Relaxed point defects in TaTi5C2N4 (Cmmm)

Each is one defect in a periodic cell, named by the atoms that it adds and removes. Nearby atoms may have rearranged, and its site needn't be the most stable one. Unless it was free, the lattice is the bulk crystal's, which may come from another functional.

One interstitial H atom (C8HN16Ta4Ti20), relaxed in r2SCAN with the lattice free:
49
Lattice="-2.1655 6.4412 -4.2983 -2.1534 -6.4495 -4.3168 -12.9333 -0.0003 -8.6268" pbc="T T T"
Ti -15.086 -0.006 -15.107
N -15.086 -4.272 -12.942
N -12.928 -2.192 -12.938
Ti -15.077 -2.146 -12.935
C -15.08 -0.009 -12.939
Ta -12.968 -0.012 -12.936
C -10.797 -0.024 -12.911
Ti -15.074 2.128 -12.933
N -12.945 2.185 -12.928
N -15.093 4.253 -12.937
N -12.928 -4.284 -10.791
Ti -10.751 -4.307 -10.783
Ti -12.925 -2.152 -10.801
N -10.775 -2.172 -10.789
C -12.926 -0.003 -10.788
Ti -10.772 -0.005 -10.766
C -8.62 -0.006 -10.779
Ti -12.938 2.139 -10.783
N -10.787 2.17 -10.767
N -12.937 4.273 -10.777
Ti -10.78 4.302 -10.751
Ti -8.671 -4.191 -8.564
N -8.628 -2.176 -8.627
Ti -10.799 -2.127 -8.642
Ti -6.446 -2.147 -8.643
Ta -12.924 -0.004 -8.636
C -10.78 0.003 -8.626
Ta -8.631 -0.018 -8.632
C -6.469 -0.011 -8.64
Ti -10.779 2.13 -8.635
Ti -6.468 2.125 -8.632
N -8.623 2.174 -8.627
Ti -8.623 4.286 -8.614
Ti -6.493 -0.062 -6.564
Ti -6.459 -4.3 -6.497
N -4.306 -4.285 -6.475
N -6.467 -2.179 -6.481
Ti -4.314 -2.145 -6.458
C -8.622 0.002 -6.477
C -4.312 -0.014 -6.469
Ti -4.331 2.13 -6.451
N -6.476 2.165 -6.472
Ti -6.471 4.298 -6.488
N -4.312 4.262 -6.464
H -5.914 0.689 -4.988
N -4.3 -2.197 -4.315
Ta -4.223 -0.033 -4.301
N -4.306 2.177 -4.306
Ti -2.147 -0.009 -2.143
